Relaxed structures from a DFT study of Ni(CH3C(O)CHC(CH2)O) adsorbed on Si-terminated NiSi2(111)

They can include metastable forms and reference structures, such as a clean host or a free molecule. Learned potentials proposed many of the starting structures, and made any amorphous part.

A slab (C5H6Ni37O2Si72), relaxed in rev-vdW-DF2 with the first 54 atoms held:
122
Lattice="11.5344 0 0 -5.7672 9.9891 0 0 0 30" pbc="T T F"
Si 0 2.22 6
Si 3.845 2.22 6
Si 7.69 2.22 6
Si -1.922 5.55 6
Si 1.922 5.55 6
Si 5.767 5.55 6
Si -3.845 8.879 6
Si 0 8.879 6
Si 3.845 8.879 6
Ni 1.922 1.11 6.785
Ni 5.767 1.11 6.785
Ni 9.612 1.11 6.785
Ni 0 4.44 6.785
Ni 3.845 4.44 6.785
Ni 7.69 4.44 6.785
Ni -1.922 7.769 6.785
Ni 1.922 7.769 6.785
Ni 5.767 7.769 6.785
Si 0 0 7.57
Si 3.845 0 7.57
Si 7.69 0 7.57
Si -1.922 3.33 7.57
Si 1.922 3.33 7.57
Si 5.767 3.33 7.57
Si -3.845 6.659 7.57
Si 0 6.659 7.57
Si 3.845 6.659 7.57
Si 1.922 1.11 9.139
Si 5.767 1.11 9.139
Si 9.612 1.11 9.139
Si 0 4.44 9.139
Si 3.845 4.44 9.139
Si 7.69 4.44 9.139
Si -1.922 7.769 9.139
Si 1.922 7.769 9.139
Si 5.767 7.769 9.139
Ni 0 0 9.924
Ni 3.845 0 9.924
Ni 7.69 0 9.924
Ni -1.922 3.33 9.924
Ni 1.922 3.33 9.924
Ni 5.767 3.33 9.924
Ni -3.845 6.659 9.924
Ni 0 6.659 9.924
Ni 3.845 6.659 9.924
Si 0 2.22 10.709
Si 3.845 2.22 10.709
Si 7.69 2.22 10.709
Si -1.922 5.55 10.709
Si 1.922 5.55 10.709
Si 5.767 5.55 10.709
Si -3.845 8.879 10.709
Si 0 8.879 10.709
Si 3.845 8.879 10.709
Si -1.896 3.312 12.285
Si 1.975 3.309 12.272
Si 5.789 3.31 12.275
Si -3.81 6.63 12.271
Si 0.038 6.636 12.281
Si 3.875 6.643 12.274
Si -5.738 9.979 12.271
Si -1.876 9.972 12.268
Si 1.941 9.975 12.282
Ni 0.06 2.212 13.046
Ni -3.806 8.864 12.999
Ni 3.89 2.182 13.102
Ni 7.699 2.206 13.07
Ni -1.89 5.528 13.072
Ni 1.97 5.523 13.058
Ni 5.795 5.532 13.058
Ni 0.033 8.857 13.078
Ni 3.873 8.863 13.06
Si 9.654 1.105 13.767
Si 5.806 7.755 13.827
Si 1.959 1.082 13.884
Si 5.812 1.071 13.933
Si 0.048 4.424 13.852
Si 3.885 4.41 13.869
Si 7.713 4.422 13.871
Si -1.884 7.748 13.857
Si 1.96 7.742 13.85
Si -3.772 8.836 15.287
Si 0.072 2.2 15.44
Si 1.998 5.509 15.44
Si 5.81 5.519 15.44
Si 3.92 2.138 15.501
Si 7.711 2.197 15.48
Si -1.871 5.5 15.459
Si 0.046 8.837 15.491
Si 3.897 8.877 15.466
Ni 9.661 1.142 15.998
Ni 1.985 7.723 16.143
Ni 5.812 7.75 16.104
Ni 1.975 1.061 16.199
Ni 0.076 4.42 16.159
Ni 3.909 4.379 16.179
Ni 7.718 4.415 16.191
Ni -1.879 7.723 16.163
Ni 5.847 1.03 16.279
Si -1.866 3.296 16.888
Si 1.97 3.287 16.895
Si 5.824 3.274 16.931
Si -3.808 6.594 16.896
Si 0.074 6.628 16.89
Si 3.912 6.635 16.888
Si -0.003 0.022 16.991
Si -1.851 9.947 17.035
Si 2.093 9.931 16.984
Ni -3.832 8.816 17.532
O 10.805 0.338 18.535
C 2.702 9.899 18.884
C 4.117 9.477 19.026
H 8.354 0.962 19.191
O -4.608 8.445 19.368
H 2.017 9.259 19.458
C 4.527 8.293 19.611
C 5.894 7.89 19.838
H 6.188 5.795 19.976
H 3.754 7.669 20.062
C 6.11 6.653 20.671
H 7.064 6.725 21.209
H 5.287 6.451 21.369

A slab (C5H6Ni37O2Si72), relaxed in rev-vdW-DF2 with the first 54 atoms held:
122
Lattice="11.5344 0 0 -5.7672 9.9891 0 0 0 30" pbc="T T F"
Si 0 2.22 6
Si 3.845 2.22 6
Si 7.69 2.22 6
Si -1.922 5.55 6
Si 1.922 5.55 6
Si 5.767 5.55 6
Si -3.845 8.879 6
Si 0 8.879 6
Si 3.845 8.879 6
Ni 1.922 1.11 6.785
Ni 5.767 1.11 6.785
Ni 9.612 1.11 6.785
Ni 0 4.44 6.785
Ni 3.845 4.44 6.785
Ni 7.69 4.44 6.785
Ni -1.922 7.769 6.785
Ni 1.922 7.769 6.785
Ni 5.767 7.769 6.785
Si 0 0 7.57
Si 3.845 0 7.57
Si 7.69 0 7.57
Si -1.922 3.33 7.57
Si 1.922 3.33 7.57
Si 5.767 3.33 7.57
Si -3.845 6.659 7.57
Si 0 6.659 7.57
Si 3.845 6.659 7.57
Si 1.922 1.11 9.139
Si 5.767 1.11 9.139
Si 9.612 1.11 9.139
Si 0 4.44 9.139
Si 3.845 4.44 9.139
Si 7.69 4.44 9.139
Si -1.922 7.769 9.139
Si 1.922 7.769 9.139
Si 5.767 7.769 9.139
Ni 0 0 9.924
Ni 3.845 0 9.924
Ni 7.69 0 9.924
Ni -1.922 3.33 9.924
Ni 1.922 3.33 9.924
Ni 5.767 3.33 9.924
Ni -3.845 6.659 9.924
Ni 0 6.659 9.924
Ni 3.845 6.659 9.924
Si 0 2.22 10.709
Si 3.845 2.22 10.709
Si 7.69 2.22 10.709
Si -1.922 5.55 10.709
Si 1.922 5.55 10.709
Si 5.767 5.55 10.709
Si -3.845 8.879 10.709
Si 0 8.879 10.709
Si 3.845 8.879 10.709
Si -1.904 3.314 12.269
Si 1.965 3.315 12.271
Si 5.8 3.317 12.282
Si -3.812 6.641 12.279
Si 0.031 6.641 12.278
Si 3.876 6.646 12.28
Si -5.736 9.956 12.264
Si -1.885 9.967 12.279
Si 1.947 9.969 12.278
Ni 0.029 2.192 12.99
Ni 3.883 2.2 13.059
Ni 7.72 2.198 13.063
Ni -1.888 5.527 13.066
Ni 1.957 5.529 13.063
Ni 5.801 5.537 13.077
Ni -3.811 8.86 13.07
Ni 0.033 8.855 13.067
Ni 3.878 8.868 13.075
Si 1.967 1.094 13.853
Si 5.806 1.089 13.866
Si 9.64 1.101 13.881
Si 0.037 4.414 13.862
Si 3.878 4.416 13.87
Si 7.731 4.415 13.869
Si -1.885 7.74 13.866
Si 1.956 7.744 13.864
Si 5.802 7.755 13.885
Si 0.061 2.175 15.255
Si 3.914 2.193 15.461
Si 7.746 2.195 15.475
Si -1.855 5.482 15.48
Si 1.979 5.497 15.472
Si 5.831 5.523 15.458
Si -3.78 8.849 15.454
Si 0.058 8.832 15.455
Si 3.902 8.859 15.461
Ni 1.999 1.087 16.143
Ni 0.07 4.377 16.143
Ni 5.826 1.062 16.166
Ni 9.649 1.091 16.187
Ni 3.92 4.407 16.174
Ni 7.745 4.396 16.164
Ni -1.858 7.723 16.169
Ni 1.983 7.73 16.168
Ni 5.826 7.747 16.213
Si 5.829 3.29 16.913
Si -3.781 6.619 16.885
Si 0.061 6.585 16.918
Si 3.895 6.617 16.896
Si -5.715 9.938 16.922
Si -1.87 9.956 16.892
Si 1.975 9.957 16.9
Si 2.06 3.361 17.134
Si -1.885 3.374 17.21
Ni 0.051 2.175 17.47
O 2.086 3.538 18.838
O -2.174 3.821 18.84
C 0.781 3.178 19.242
H 1.322 1.116 19.492
C 0.497 1.829 19.469
C -1.331 4.545 19.631
H -2.446 6.372 19.571
C -0.006 4.299 19.756
H -0.407 1.571 20.023
H 0.586 5.022 20.325
C -2.021 5.679 20.317
H -2.862 5.298 20.918
H -1.334 6.232 20.97

A slab (C5H6Ni37O2Si72), relaxed in rev-vdW-DF2 with the first 54 atoms held:
122
Lattice="11.5344 0 0 -5.7672 9.9891 0 0 0 30" pbc="T T F"
Si 0 2.22 6
Si 3.845 2.22 6
Si 7.69 2.22 6
Si -1.922 5.55 6
Si 1.922 5.55 6
Si 5.767 5.55 6
Si -3.845 8.879 6
Si 0 8.879 6
Si 3.845 8.879 6
Ni 1.922 1.11 6.785
Ni 5.767 1.11 6.785
Ni 9.612 1.11 6.785
Ni 0 4.44 6.785
Ni 3.845 4.44 6.785
Ni 7.69 4.44 6.785
Ni -1.922 7.769 6.785
Ni 1.922 7.769 6.785
Ni 5.767 7.769 6.785
Si 0 0 7.57
Si 3.845 0 7.57
Si 7.69 0 7.57
Si -1.922 3.33 7.57
Si 1.922 3.33 7.57
Si 5.767 3.33 7.57
Si -3.845 6.659 7.57
Si 0 6.659 7.57
Si 3.845 6.659 7.57
Si 1.922 1.11 9.139
Si 5.767 1.11 9.139
Si 9.612 1.11 9.139
Si 0 4.44 9.139
Si 3.845 4.44 9.139
Si 7.69 4.44 9.139
Si -1.922 7.769 9.139
Si 1.922 7.769 9.139
Si 5.767 7.769 9.139
Ni 0 0 9.924
Ni 3.845 0 9.924
Ni 7.69 0 9.924
Ni -1.922 3.33 9.924
Ni 1.922 3.33 9.924
Ni 5.767 3.33 9.924
Ni -3.845 6.659 9.924
Ni 0 6.659 9.924
Ni 3.845 6.659 9.924
Si 0 2.22 10.709
Si 3.845 2.22 10.709
Si 7.69 2.22 10.709
Si -1.922 5.55 10.709
Si 1.922 5.55 10.709
Si 5.767 5.55 10.709
Si -3.845 8.879 10.709
Si 0 8.879 10.709
Si 3.845 8.879 10.709
Si -1.884 3.317 12.281
Si 1.959 3.305 12.284
Si 5.796 3.306 12.283
Si -3.804 6.646 12.28
Si 3.871 6.636 12.268
Si 0.035 6.651 12.27
Si -5.728 9.98 12.272
Si -1.883 9.967 12.278
Si 1.929 9.974 12.265
Ni -1.868 5.546 13.047
Ni 3.857 8.867 12.992
Ni 0.038 2.199 13.075
Ni 3.888 2.189 13.078
Ni 7.72 2.19 13.057
Ni 1.953 5.534 13.051
Ni 5.795 5.534 13.061
Ni -3.803 8.866 13.059
Ni 0.031 8.856 13.119
Si 9.644 1.088 13.844
Si 3.873 4.419 13.832
Si 7.74 4.423 13.783
Si 5.799 7.763 13.806
Si 1.967 1.085 13.883
Si 5.809 1.092 13.919
Si 0.042 4.429 13.855
Si -1.897 7.742 13.915
Si 1.961 7.737 13.892
Si 3.894 8.85 15.266
Si -1.839 5.518 15.443
Si 0.063 2.186 15.463
Si 3.9 2.177 15.477
Si 7.745 2.167 15.457
Si 1.986 5.521 15.451
Si 5.825 5.521 15.453
Si 0.044 8.847 15.517
Si -3.78 8.861 15.457
Ni 7.778 4.402 16.036
Ni 9.668 1.068 16.144
Ni 3.893 4.403 16.112
Ni 5.825 7.761 16.075
Ni 1.99 1.083 16.208
Ni 0.07 4.404 16.163
Ni 1.979 7.723 16.202
Ni 5.822 1.091 16.256
Ni -1.903 7.711 16.253
Si -1.883 3.317 16.883
Si 1.998 3.319 16.905
Si 5.846 3.38 16.923
Si 0.05 6.614 16.92
Si -1.872 9.946 16.949
Si -5.679 9.974 16.903
Si 7.654 6.563 16.977
Si 1.951 9.98 16.986
Si 4.026 6.545 17.06
Ni 3.902 8.859 17.487
O 7.071 6.183 18.651
C 6.063 3.993 18.846
C 5.98 5.443 18.88
C 4.704 6.131 18.993
H 7.054 3.61 19.122
H 5.258 3.499 19.406
H 3.93 5.457 19.399
O 4.277 8.479 19.411
C 4.714 7.397 19.823
H 6.361 7.159 21.131
C 5.271 7.307 21.21
H 4.869 6.43 21.738
H 5.066 8.226 21.771

A slab (C5H6Ni37O2Si72), relaxed in rev-vdW-DF2 with the first 54 atoms held:
122
Lattice="11.5344 0 0 -5.7672 9.9891 0 0 0 30" pbc="T T F"
Si 0 2.22 6
Si 3.845 2.22 6
Si 7.69 2.22 6
Si -1.922 5.55 6
Si 1.922 5.55 6
Si 5.767 5.55 6
Si -3.845 8.879 6
Si 0 8.879 6
Si 3.845 8.879 6
Ni 1.922 1.11 6.785
Ni 5.767 1.11 6.785
Ni 9.612 1.11 6.785
Ni 0 4.44 6.785
Ni 3.845 4.44 6.785
Ni 7.69 4.44 6.785
Ni -1.922 7.769 6.785
Ni 1.922 7.769 6.785
Ni 5.767 7.769 6.785
Si 0 0 7.57
Si 3.845 0 7.57
Si 7.69 0 7.57
Si -1.922 3.33 7.57
Si 1.922 3.33 7.57
Si 5.767 3.33 7.57
Si -3.845 6.659 7.57
Si 0 6.659 7.57
Si 3.845 6.659 7.57
Si 1.922 1.11 9.139
Si 5.767 1.11 9.139
Si 9.612 1.11 9.139
Si 0 4.44 9.139
Si 3.845 4.44 9.139
Si 7.69 4.44 9.139
Si -1.922 7.769 9.139
Si 1.922 7.769 9.139
Si 5.767 7.769 9.139
Ni 0 0 9.924
Ni 3.845 0 9.924
Ni 7.69 0 9.924
Ni -1.922 3.33 9.924
Ni 1.922 3.33 9.924
Ni 5.767 3.33 9.924
Ni -3.845 6.659 9.924
Ni 0 6.659 9.924
Ni 3.845 6.659 9.924
Si 0 2.22 10.709
Si 3.845 2.22 10.709
Si 7.69 2.22 10.709
Si -1.922 5.55 10.709
Si 1.922 5.55 10.709
Si 5.767 5.55 10.709
Si -3.845 8.879 10.709
Si 0 8.879 10.709
Si 3.845 8.879 10.709
Si -1.905 3.335 12.267
Si 1.967 3.321 12.269
Si 5.811 3.319 12.288
Si -3.834 6.64 12.28
Si 0.02 6.634 12.276
Si 3.879 6.644 12.29
Si -5.746 9.964 12.27
Si -1.893 9.954 12.284
Si 1.957 9.964 12.29
Ni 0.028 2.217 12.982
Ni 3.89 2.196 13.031
Ni 1.953 5.529 13.043
Ni 7.747 2.213 13.069
Ni -1.915 5.546 13.082
Ni 5.796 5.521 13.096
Ni 0.029 8.832 13.051
Ni -3.825 8.854 13.059
Ni 3.88 8.866 13.077
Si 1.947 1.095 13.814
Si 5.822 1.072 13.771
Si 0.027 4.438 13.841
Si 9.679 1.102 13.881
Si 3.853 4.418 13.882
Si 7.711 4.42 13.935
Si 1.961 7.723 13.88
Si 5.795 7.743 13.905
Si -1.902 7.764 13.906
Si 0.102 2.257 15.271
Si 3.962 2.153 15.388
Si 7.79 2.203 15.488
Si 1.937 5.46 15.495
Si 5.781 5.497 15.523
Si -1.953 5.557 15.479
Si 0.07 8.812 15.458
Si -3.827 8.854 15.471
Si 3.909 8.859 15.474
Ni 5.889 1.039 16.006
Ni 1.991 1.091 16.076
Ni -0.065 4.465 16.09
Ni 9.715 1.092 16.176
Ni 3.845 4.36 16.174
Ni 1.995 7.718 16.169
Ni 5.802 7.729 16.225
Ni -1.891 7.79 16.226
Ni 7.693 4.399 16.269
Si 0.041 6.629 16.909
Si 3.86 6.571 16.924
Si 1.974 9.958 16.898
Si 3.92 0.049 16.955
Si 5.757 3.201 16.987
Si -1.897 3.323 17.004
Si -3.797 6.642 16.955
Si -5.682 9.945 16.989
Ni 0.078 2.199 17.461
Si 2.576 2.887 17.488
O 4.042 0.612 18.528
C 3.841 2.047 18.779
C 5.212 2.761 18.791
O 1.419 3.258 18.773
H 5.972 2.135 19.291
H 5.125 3.714 19.34
C 1.861 2.769 20.008
C 3.073 2.188 20.055
H -0.067 2.478 20.87
H 3.481 1.805 20.994
C 0.884 2.982 21.106
H 0.663 4.054 21.226
H 1.271 2.585 22.052

A slab (C5H6Ni37O2Si72), relaxed in rev-vdW-DF2 with the first 54 atoms held:
122
Lattice="11.5344 0 0 -5.7672 9.9891 0 0 0 30" pbc="T T F"
Si 0 2.22 6
Si 3.845 2.22 6
Si 7.69 2.22 6
Si -1.922 5.55 6
Si 1.922 5.55 6
Si 5.767 5.55 6
Si -3.845 8.879 6
Si 0 8.879 6
Si 3.845 8.879 6
Ni 1.922 1.11 6.785
Ni 5.767 1.11 6.785
Ni 9.612 1.11 6.785
Ni 0 4.44 6.785
Ni 3.845 4.44 6.785
Ni 7.69 4.44 6.785
Ni -1.922 7.769 6.785
Ni 1.922 7.769 6.785
Ni 5.767 7.769 6.785
Si 0 0 7.57
Si 3.845 0 7.57
Si 7.69 0 7.57
Si -1.922 3.33 7.57
Si 1.922 3.33 7.57
Si 5.767 3.33 7.57
Si -3.845 6.659 7.57
Si 0 6.659 7.57
Si 3.845 6.659 7.57
Si 1.922 1.11 9.139
Si 5.767 1.11 9.139
Si 9.612 1.11 9.139
Si 0 4.44 9.139
Si 3.845 4.44 9.139
Si 7.69 4.44 9.139
Si -1.922 7.769 9.139
Si 1.922 7.769 9.139
Si 5.767 7.769 9.139
Ni 0 0 9.924
Ni 3.845 0 9.924
Ni 7.69 0 9.924
Ni -1.922 3.33 9.924
Ni 1.922 3.33 9.924
Ni 5.767 3.33 9.924
Ni -3.845 6.659 9.924
Ni 0 6.659 9.924
Ni 3.845 6.659 9.924
Si 0 2.22 10.709
Si 3.845 2.22 10.709
Si 7.69 2.22 10.709
Si -1.922 5.55 10.709
Si 1.922 5.55 10.709
Si 5.767 5.55 10.709
Si -3.845 8.879 10.709
Si 0 8.879 10.709
Si 3.845 8.879 10.709
Si -1.9 3.319 12.279
Si 1.963 3.309 12.282
Si 5.798 3.318 12.278
Si -3.824 6.639 12.269
Si 0.026 6.642 12.281
Si 3.889 6.62 12.267
Si -5.727 9.972 12.267
Si -1.888 9.976 12.284
Si 1.941 9.974 12.271
Ni -1.912 5.541 13.048
Ni 3.882 8.844 12.992
Ni 0.033 2.197 13.062
Ni 3.887 2.208 13.079
Ni 7.716 2.205 13.061
Ni 1.971 5.531 13.055
Ni 5.807 5.526 13.119
Ni -3.815 8.854 13.05
Ni 0.033 8.86 13.075
Si 1.962 1.081 13.83
Si 9.639 1.08 13.81
Si 0.026 4.433 13.783
Si 1.964 7.744 13.846
Si 5.806 1.095 13.882
Si 3.879 4.417 13.917
Si 7.738 4.412 13.918
Si -1.899 7.749 13.857
Si 5.812 7.754 13.891
Si 3.901 8.844 15.265
Si -1.88 5.538 15.444
Si -3.792 8.852 15.449
Si 0.053 2.186 15.454
Si 3.913 2.193 15.476
Si 7.731 2.191 15.459
Si 1.998 5.529 15.457
Si 5.828 5.51 15.516
Si 0.054 8.855 15.463
Ni 0.046 4.439 16.036
Ni 1.988 1.073 16.11
Ni 9.648 1.07 16.079
Ni 1.987 7.743 16.147
Ni 5.816 1.085 16.206
Ni -1.869 7.749 16.164
Ni 5.837 7.748 16.203
Ni 3.892 4.399 16.255
Ni 7.785 4.391 16.256
Si 1.897 3.277 16.921
Si -3.776 6.634 16.919
Si 0.045 6.609 16.88
Si -1.895 9.967 16.909
Si 1.947 9.982 16.908
Si -1.768 3.255 16.979
Si 5.834 3.301 16.951
Si 3.894 6.595 16.985
Si 0.065 0.121 17.062
Ni 3.889 8.847 17.485
O -1.144 2.936 18.654
C 1.258 3.161 18.842
C 0.043 2.363 18.88
C 0.087 0.913 18.994
H 1.094 4.209 19.12
H 1.059 0.581 19.399
H 2.088 2.711 19.402
O 4.035 9.358 19.412
C 10.521 0.287 19.825
H 9.903 1.83 21.134
C 10.323 0.813 21.213
H -0.249 0.907 21.738
H 9.633 0.175 21.774
